Relaxed structures: amorphous As23Sb19Ge17Te41

A learned potential made each cell by melting and quenching, and DFT then relaxed it at 0 K.

A cell of the glass, with its volume free (23 As, 17 Ge, 19 Sb and 41 Te atoms), relaxed in r2SCAN+rVV10:
100
Lattice="14.6462 0 0 0 14.6462 0 0 0 14.6462" pbc="T T T"
Te 12.402 3.299 0.458
Sb 0.333 0.908 0.82
As 9.017 9.561 0.921
Te 5.385 10.306 0.914
Te 0.104 11.55 0.942
Ge 2.053 13.326 0.855
As 5.658 2.859 1.115
Te 1.769 3.419 1.058
Te 8.693 5.411 1.149
As 7.056 7.959 1.079
Sb 2.456 8.755 1.165
Sb 5.863 13.4 1.398
Te 14.451 7.156 1.48
Te 10.941 0.557 1.912
As 7.008 1.165 2.327
Ge 9.16 2.608 2.402
Te 4.003 6.693 2.361
Ge 14.427 4.627 2.538
Te 3.263 12.718 3.134
Ge 9.477 8.8 3.238
Ge 3.281 3.84 3.313
Te 11 6.605 3.446
Te 7.512 12.2 3.472
Ge 5.271 10.505 3.622
Te 0.001 0.158 3.946
Te 7.038 8.061 3.85
As 3.301 1.415 4.016
Ge 12.192 0.926 4.147
Te 1.547 9.425 4.107
Te 12.789 10.249 4.345
Ge 5.742 1.682 4.364
Ge 2.688 7.194 4.607
As 11.934 3.284 4.706
Te 6.07 4.316 4.725
As 13.106 7.687 4.663
As 9.517 2.87 4.934
Te 1.279 4.925 4.881
As 10.245 10.47 4.867
Sb 8.781 5.349 5.348
Te 11.07 14.202 6.123
As 6.212 0.38 6.428
As 2.89 1.608 6.442
Sb 7.888 12.928 6.389
Sb 3.769 13.733 6.62
Sb 0.331 0.734 6.738
Te 3.941 7.641 6.844
Ge 12.157 7.675 6.944
Te 0.633 12.532 6.93
As 12.729 3.294 7.045
Te 6.01 10.808 7.031
Te 9.986 9.15 7.134
Sb 6.942 2.767 7.649
Te 11.061 5.316 7.696
Sb 3.632 5.017 7.872
Ge 11.271 1.441 7.961
Te 14.314 8.635 8.069
Sb 0.792 5.177 8.338
Te 7.286 5.708 8.536
Ge 9.073 1.817 9.076
Ge 4.914 11.34 9.365
Sb 10.999 12.388 9.379
Te 1.432 2.584 9.468
Sb 2.668 9.832 9.502
Te 3.958 13.792 9.456
Te 8.444 13.964 9.542
As 13.438 10.465 9.747
Sb 0.893 12.282 9.721
Te 12.65 0.037 9.77
Te 5.525 2.352 10.071
Sb 7.368 8.337 10.283
As 4.65 7.91 10.372
Te 10.601 7.688 10.504
Ge 3.631 5.611 10.561
As 1.235 6.494 10.618
Ge 7.119 4.308 10.73
As 9.334 3.304 11.119
Te 12.797 4.085 11.097
Te 6.577 11.024 11.341
Sb 0.883 4.169 11.878
As 10.097 11.633 11.857
As 13.654 9.454 12.007
Ge 11.228 9.496 12.267
Sb 6.793 0.291 12.375
Te 2.478 10.342 12.363
Te 0.357 0.792 12.633
Sb 12.308 1.712 12.612
As 6.055 5.315 12.69
As 4.655 8.688 12.662
As 7.44 7.379 12.851
Sb 14.11 11.957 12.868
As 8.728 2.011 13.145
Sb 9.931 6.319 13.099
Te 3.473 12.932 13.214
Te 2.954 6.893 13.599
Te 11.51 12.769 13.704
Te 13.466 5.75 13.823
Te 4.553 1.383 13.915
Ge 7.331 3.813 14.209
Te 8.128 13.27 14.3
As 10.923 8.398 14.484

A cell of the glass, with its volume free (23 As, 17 Ge, 19 Sb and 41 Te atoms), relaxed in r2SCAN+rVV10:
100
Lattice="14.7061 0 0 0 14.7061 0 0 0 14.7061" pbc="T T T"
Sb 9.02 14.339 0.055
Te 9.896 2.849 0.263
Te 12.389 5.975 0.346
Te 3.863 9.702 0.365
As 14.3 2.534 0.557
Te 0.139 8.487 0.592
Te 11.308 9.972 0.725
Ge 12.202 3.597 1.301
Ge 8.895 10.532 1.459
Sb 4.926 2.611 1.755
Te 7.569 8.31 1.763
Te 6.307 5.048 1.919
Ge 1.296 10.599 2.245
Ge 12.55 12.935 2.163
Ge 8.742 4.16 2.309
Te 1.7 4.768 2.432
As 7.006 1.057 2.509
Sb 14.13 6.605 2.621
Sb 5.173 12.583 2.78
As 10.333 5.983 2.915
Te 13.817 0.425 2.968
Sb 3.278 6.992 3.313
Sb 11.994 9.08 3.299
Te 2.48 13.151 3.279
Ge 13.731 11.141 3.516
Te 10.332 13.659 3.462
As 8.727 11.621 3.649
As 8.788 2.216 3.782
Te 11.932 4.089 3.876
Te 3.526 2.076 4.209
Te 4.865 10.117 4.175
As 8.05 8.412 4.526
Ge 5.885 1.085 4.733
Te 1.191 8.195 4.803
As 9.969 9.952 4.933
Te 9.073 6.147 5.25
Sb 6.311 13.282 5.438
Te 4.66 5.625 5.453
Sb 2.634 11.166 5.576
As 12.805 12.097 5.638
Sb 14.268 14.348 5.667
Te 7.349 2.93 5.88
Sb 0.662 3.89 6.119
Sb 5.865 8.395 6.618
Te 12.257 1.244 6.804
Te 3.96 13.444 6.903
Sb 2.355 6.149 7.064
Te 14.441 10.965 7.395
Te 7.59 10.584 7.659
Te 13.295 4.977 7.792
Te 1.468 1.846 7.854
Te 10.88 7.605 8.035
Te 3.405 9.421 8.109
Sb 7.717 0.253 8.355
Te 7.002 6.631 8.545
Te 10.337 13.34 8.599
As 14.612 7.101 8.671
Te 5.188 1.757 8.926
Ge 13.73 1.935 8.957
Ge 8.683 8.581 9.068
As 12.57 10.812 9.214
Sb 4.993 11.611 9.17
As 9.196 2.263 9.351
Te 3.14 4.939 9.587
Ge 12.731 8.412 9.687
Te 2.538 13.193 10.147
Sb 7.022 3.614 10.286
Sb 8.068 12.876 10.334
As 13.939 14.183 10.367
Ge 1.038 6.155 10.667
Sb 4.323 7.81 10.836
Ge 11.475 14.296 10.794
As 13.709 11.784 11.223
As 4.018 0.356 11.275
Te 9.663 5.355 11.336
As 2.054 1.966 11.388
As 10.054 1.515 11.522
Te 8.806 9.507 11.454
Te 14.083 4.309 11.594
As 5.301 10.273 11.682
As 1.868 8.126 11.961
As 8.171 0.147 12.204
Te 12.663 8.243 12.232
As 11.467 12.277 12.265
Ge 0.417 0.353 12.432
Sb 3.003 11.156 12.694
Ge 10.09 7.564 12.858
Te 6.736 2.808 12.989
Te 5.53 6.466 13.101
As 13.143 1.514 13.353
Te 2.791 3.262 13.542
Ge 8.147 5.132 13.537
Ge 6.208 8.982 13.794
Te 3.898 13.665 13.922
As 0.469 4.547 13.963
Te 7.805 11.773 14.205
Ge 2.491 7.32 14.341
Sb 11.928 13.904 14.344
As 1.422 14.22 14.612
Te 0.283 11.879 14.689

A cell of the glass, with its volume free (23 As, 17 Ge, 19 Sb and 41 Te atoms), relaxed in r2SCAN+rVV10:
100
Lattice="14.7042 0 0 0 14.7042 0 0 0 14.7042" pbc="T T T"
Te 3.564 3.496 0.024
As 2.479 8.874 0.05
Te 5.701 0.034 0.218
As 13.125 8.565 0.542
Te 12.075 1.758 0.586
Ge 7.494 3.465 0.632
Sb 7.389 11.138 0.807
Te 1.98 6.469 0.879
Ge 8.98 14.581 1.654
Sb 6.232 5.528 1.808
Te 2.541 12.509 1.769
As 13.8 10.526 1.881
Ge 1.576 10.056 2.034
As 13.287 4.915 2.121
As 14.439 7.113 2.09
Te 9.618 9.901 2.061
Te 1.288 1.591 2.157
Sb 14.68 13.822 2.234
As 8.625 2.204 2.446
Te 10.922 5.925 2.383
Te 5.292 9.874 2.357
As 7.444 12.967 2.74
Te 11.146 13.678 2.904
As 6.265 1.604 2.966
As 7.889 7.021 3.436
As 9.437 11.858 3.84
Te 5.376 3.928 3.958
Ge 13.571 9.793 4.234
Te 3.666 6.997 4.323
Ge 5.977 8.294 4.334
As 2.322 9.27 4.328
As 14.038 4.326 4.439
Te 12.549 2.148 4.516
Ge 10.961 6.673 4.886
As 0.321 7.934 4.911
Te 3.199 0.164 4.966
Ge 6.674 0.519 5.172
Te 14.546 12.03 5.209
Te 11.229 9.301 5.26
Sb 3.804 12.196 5.335
As 8.851 3.776 5.486
Te 9.285 0.347 5.727
As 8.64 6.26 5.705
Sb 6.606 12.654 5.932
As 12.701 5.529 6.165
Ge 11.234 3.517 6.316
As 5.493 2.261 6.424
Te 1.747 2.832 6.817
Te 6.377 9.222 6.784
Te 0.239 8.502 7.537
Sb 3.592 8.458 7.567
Ge 0.492 11.11 7.572
Te 7.543 3.262 7.792
Te 4.613 5.631 7.843
Sb 3.753 1.002 7.978
Te 3.048 11.626 8.049
Te 11.512 12.285 7.961
Ge 9.868 9.85 8.104
Te 0.102 14.654 8.055
Sb 8.73 0.598 8.544
Sb 1.932 5.024 8.545
Te 11.513 2.291 8.641
Te 6.388 13.649 8.615
Te 11.726 8.294 9.173
As 13.874 12.449 9.236
As 13.592 3.635 9.56
Te 9.17 5.686 9.86
As 4.556 2.466 10.218
Te 8.131 10.292 10.241
Sb 5.935 7.205 10.374
Te 3.385 8.434 10.411
Sb 0.246 1.494 10.466
Sb 10.159 12.823 10.483
As 2.333 3.425 10.638
Te 12.284 0.013 11.257
Te 7.806 1.717 11.342
Ge 10.575 7.349 11.295
Te 3.661 0.297 11.462
Ge 7.872 4.326 11.691
Te 14.587 7.355 11.655
Ge 12.742 4 11.874
Sb 11.687 10.905 12.041
As 5.562 5.184 12.093
Sb 6.009 13.628 12.313
Sb 9.309 9.333 12.607
Sb 10.861 2.162 12.734
Ge 2.409 5.102 12.707
As 12.391 6.342 12.718
Te 0.402 11.546 12.828
Te 4.55 11.312 12.934
Te 6.3 7.43 13.253
Ge 5.863 2.405 13.642
Ge 0.281 9.046 13.648
Te 0.06 3.924 13.653
Ge 2.569 12.885 13.751
Te 9.328 4.723 13.882
Te 9.293 13.666 13.887
Sb 1.605 1.471 14.054
Sb 13.595 14.237 14.206
Sb 11.553 12.182 14.654

A cell of the glass, with its volume free (23 As, 17 Ge, 19 Sb and 41 Te atoms), relaxed in r2SCAN+rVV10:
100
Lattice="14.4946 0 0 0 14.4946 0 0 0 14.4946" pbc="T T T"
Te 5.114 13.552 0.042
Ge 0.331 11.975 0.058
As 0.695 7.065 0.292
Ge 2.381 8.877 0.308
As 5.921 3.099 0.496
Te 10.842 5.031 0.723
Ge 4.26 1.298 1.06
As 8.05 1.99 1.171
Sb 0.453 14.363 1.359
Sb 2.53 5.445 1.522
Te 4.378 7.625 1.481
As 10.045 7.726 1.679
As 7.578 7.384 1.847
Te 1.937 10.921 1.818
Sb 13.346 4.029 1.887
As 11.081 0.823 2.009
As 8.241 12.775 2.145
Te 13.049 9.092 2.27
Ge 9.096 3.905 2.402
As 5.4 4.445 2.499
As 7.255 0.494 2.998
Te 6.138 11.348 2.995
Te 11.982 13.101 3.034
As 7.488 5.471 3.376
As 12.41 2.172 3.591
Ge 7.521 9.162 3.618
Sb 3.744 1.063 3.673
Te 10.143 9.756 3.651
Te 1.528 6.716 3.947
Te 1.398 2.551 4.072
As 9.693 12.37 4.115
As 5.609 2.805 4.306
As 13.941 5.132 4.295
Ge 10.309 3.172 4.442
Te 11.876 6.734 4.689
Te 8.844 1.042 5.078
Te 14.085 11.04 5.147
As 3.611 10.379 5.219
Sb 1.082 13.467 5.258
Te 6.492 7.791 5.633
Sb 5.565 13.52 5.566
Sb 4.308 4.698 5.741
Ge 10.713 4.949 6.289
Sb 1.48 9.118 6.405
As 3.245 12.419 6.55
Te 2.317 2.963 6.844
Ge 5.371 9.807 6.854
Te 7.125 11.723 7.155
As 12.081 0.765 7.282
As 5.567 1.146 7.339
Te 6.818 4.348 7.421
Te 10.575 13.155 7.464
Te 12.893 4.131 7.629
As 14.069 6.52 7.601
Te 3.388 6.932 7.85
Sb 9.032 6.486 7.947
Te 14.485 14.232 7.863
Te 11.006 9.174 8.092
Sb 13.221 11.541 8.052
Te 9.358 2.494 8.514
Sb 3.507 0.177 8.683
Te 1.503 10.652 8.785
Sb 7.38 0.345 9.149
As 1.349 5.808 9.182
Sb 4.409 9.184 9.305
Ge 12.622 7.416 9.383
Te 3.241 2.742 9.92
Sb 5.648 4.989 9.95
Sb 11.78 1.622 9.988
Ge 0.234 2.678 10.178
Te 6.805 7.725 10.162
Te 4.989 12.906 10.388
Sb 10.135 13.634 10.447
Sb 10.711 5.84 10.452
Ge 10.524 10.073 10.586
Te 8.283 11.312 10.641
As 1.591 7.669 10.837
As 13.93 8.876 10.93
Te 12.42 11.956 11.017
Ge 8.06 4.011 11.124
Te 14.382 0.303 11.514
Te 6.583 1.727 11.605
Ge 10.585 8.067 12.031
Te 13.872 4.411 12.094
Te 1.692 12.318 12.247
Ge 3.678 14.36 12.385
Te 10.451 2.515 12.571
Ge 1.35 6.04 12.647
Te 3.431 9.926 12.672
Te 3.595 4.762 12.944
Sb 8.831 0.346 12.963
As 12.867 8.064 13.027
Sb 5.57 7.379 13.051
Te 7.725 5.52 13.422
Te 6.986 9.766 13.863
Ge 9.43 8.932 14.048
Te 10.546 11.295 14.215
Te 12.684 0.79 14.376
Te 1.966 1.794 14.361
Ge 12.888 10.162 14.454

A cell of the glass, with its volume free (23 As, 17 Ge, 19 Sb and 41 Te atoms), relaxed in r2SCAN+rVV10:
100
Lattice="14.6634 0 0 0 14.6634 0 0 0 14.6634" pbc="T T T"
As 3.973 8.757 0.097
Sb 2.16 11.794 0.2
Sb 12.817 0.763 0.313
Sb 13.054 4.887 0.334
Sb 12.576 12.007 0.26
Ge 5.43 12.002 0.413
As 6.286 9.611 0.526
Te 10.092 7.617 0.636
Te 8.95 0.063 0.962
Te 5.087 1.011 1.126
As 7.144 4.489 1.12
Ge 3.93 6.435 1.091
As 13.208 9.363 1.168
Ge 2.448 3.193 1.617
Te 11.136 3.327 1.693
Te 0.423 13.59 1.723
Ge 7.3 12.856 1.874
Te 1.044 9.638 2.078
Te 1.651 5.847 2.282
Sb 9.35 5.476 2.383
Sb 11.144 13.01 2.645
As 5.697 5.782 2.696
Te 9.079 11.105 2.778
Sb 6.889 8.154 3.115
Te 3.375 13.645 3.19
Ge 0.41 11.727 3.636
Te 14.613 2.375 3.684
Te 8.228 2.499 3.72
Te 4.409 9.275 3.819
Te 6.054 13.481 4.203
Te 4.321 2.56 4.403
Te 12.702 11.232 4.537
As 13.603 0.115 4.564
Te 12.36 7.102 4.599
Sb 9.218 14.618 5.102
Ge 6.354 10.87 5.19
As 2.204 12.332 5.239
Ge 1.892 2.986 5.316
Sb 10.087 8.741 5.439
Te 1.581 5.618 5.546
Te 7.723 7.26 5.861
Sb 11.406 4.902 6.008
Ge 0.765 14.162 6.18
Sb 8.14 3.513 6.325
Te 11.712 0.675 6.357
Sb 5.356 4.352 6.351
Te 9.02 11.826 6.483
As 13.524 3.524 6.994
As 1.593 1.572 7.319
Te 4.933 11.702 7.345
As 3.934 0.747 7.434
Te 7.905 0.884 7.417
Te 1.868 8.97 7.379
Ge 11.986 12.443 7.407
As 0.225 5.409 7.821
Sb 4.161 7.497 7.79
Ge 10.549 8.481 8.062
Te 12.886 9.705 8.241
Te 14.598 12.915 8.3
As 11.329 6.087 8.409
Te 5.135 2.723 8.694
As 2.195 4.259 8.755
Sb 5.763 9.633 9.009
As 12.491 2.755 9.12
As 10.27 3.899 9.1
Sb 8.489 12.088 9.219
Ge 13.657 6.891 9.7
Te 10.931 13.397 9.848
Te 3.53 14.225 9.781
Ge 1.414 9.855 9.893
Te 7.27 5.946 9.988
As 3.359 6.114 9.985
As 9.37 9.599 9.993
Sb 0.988 0.367 10.635
Ge 13.641 4.423 10.558
As 1.369 7.438 10.711
Sb 11.706 10.629 10.909
Te 3.911 10.443 10.997
Te 1.37 3.334 11.117
As 9.488 6.805 11.17
Ge 10.066 4.452 11.494
As 6.369 4.381 11.929
Te 12.275 7.892 12.087
Te 11.748 1.375 12.449
Sb 4.886 7.992 12.373
Te 8.365 2.739 12.455
As 12.23 3.977 12.554
Te 0.474 11.16 12.654
Te 6.536 12.881 12.76
As 7.151 9.428 12.873
Sb 5.166 0.784 13.078
Ge 9.213 13.718 13.097
Te 2.439 14.55 13.23
Ge 8.467 7.386 13.32
Te 1.306 6.984 13.359
Ge 14.163 8.872 13.609
Te 10.094 11.154 13.598
As 6.607 5.936 13.839
Te 3.672 4.38 14.126
Te 0.202 2.691 14.468

A cell of the glass, with its volume free (23 As, 17 Ge, 19 Sb and 41 Te atoms), relaxed in r2SCAN+rVV10:
100
Lattice="14.5862 0 0 0 14.5862 0 0 0 14.5862" pbc="T T T"
Te 4.369 2.978 0.251
Sb 2.644 9.381 0.303
As 3.399 6.786 0.436
Te 1.109 12.379 0.497
Sb 2.915 0.474 0.84
Sb 13.233 10.885 0.878
As 7.219 6.915 0.956
Te 6.572 14.036 1.024
Ge 0.452 3.752 1.27
As 12.008 6.012 1.461
Ge 14.104 7.334 1.583
Sb 9.704 13.495 1.709
Ge 1.536 5.924 1.807
As 10.385 9.018 1.827
Te 12.57 13.967 1.879
Ge 5.108 6.672 2.178
Te 8.026 3.675 2.302
Te 4.453 10.555 2.297
Te 1.274 1.751 2.711
Te 12.843 3.874 2.704
Sb 5.019 4.059 2.875
Ge 8.467 7.765 2.865
Sb 4.24 13.69 3.103
Te 13.983 9.293 3.284
Te 9.916 11.156 3.352
Te 1.395 12.9 3.69
Ge 8.012 1.381 3.8
Te 2.434 5.424 4.166
As 7.028 9.308 4.167
Sb 8.822 5.534 4.332
Te 10.488 1.706 4.452
As 5.213 7.675 4.478
Sb 2.426 10.319 4.535
Te 4.038 1.501 4.903
As 6.345 5.629 5.325
As 14.18 5.371 5.48
Te 10.86 13.568 5.758
Te 10.685 8.732 5.939
As 6.473 1.787 5.962
Te 4.289 11.821 6.183
Sb 0.322 13.935 6.182
Ge 8.002 8.779 6.385
Te 0.562 3.164 6.598
Te 11.672 4.972 6.574
Te 14.579 11.093 6.667
As 6.925 14.039 6.67
Ge 2.792 7.943 6.782
Te 0.054 7.44 7.149
Ge 10.561 11.176 7.245
Sb 3.064 14.154 7.216
As 7.377 6.525 7.377
Ge 9.175 0.018 7.488
Sb 12.384 2.438 7.508
As 3.677 5.637 7.471
Te 9.225 2.571 7.97
Te 7.981 10.866 7.969
Te 5.004 2.554 8.317
Sb 11.888 7.792 8.488
As 3.615 9.414 8.696
Ge 1.583 10.822 8.775
As 5.388 6.69 8.889
Ge 6.471 0.23 9.122
As 12.143 10.427 9.076
Sb 1.603 4.972 9.169
Te 13.931 13.895 9.307
As 2.012 13.11 9.55
Te 9.004 7.908 9.785
Te 9.789 13.695 9.894
Sb 6.515 4.492 9.989
Te 4.959 12.715 9.972
Te 12.756 3.255 10.227
Te 2.342 2.404 10.417
Te 0.234 9.42 10.54
Sb 9.881 5.318 10.684
Ge 14.488 1.402 10.757
Ge 2.709 8.57 10.869
Sb 9.508 1.736 11.046
Te 10.628 9.825 11.104
Te 2.552 6.09 11.68
Te 6.691 1.573 11.819
Te 12.099 6.609 11.984
As 6.113 8.3 12.258
Te 7.67 12.288 12.316
Te 1.656 12.443 12.293
Sb 4.147 13.95 12.422
Sb 5.607 5.591 12.615
As 4.093 9.752 12.581
Te 11.916 12.301 12.765
Te 8.515 5.274 13.15
As 0.025 1.089 13.225
As 14.548 3.571 13.477
Sb 12.002 4.493 13.824
Te 14.177 8.575 13.86
As 5.569 12.207 13.933
Ge 12.434 0.072 13.954
Te 10.134 1.298 14.014
Ge 9.587 11.849 14.088
As 9.375 9.358 14.203
Ge 6.974 1.962 14.481
As 6.888 9.106 14.521
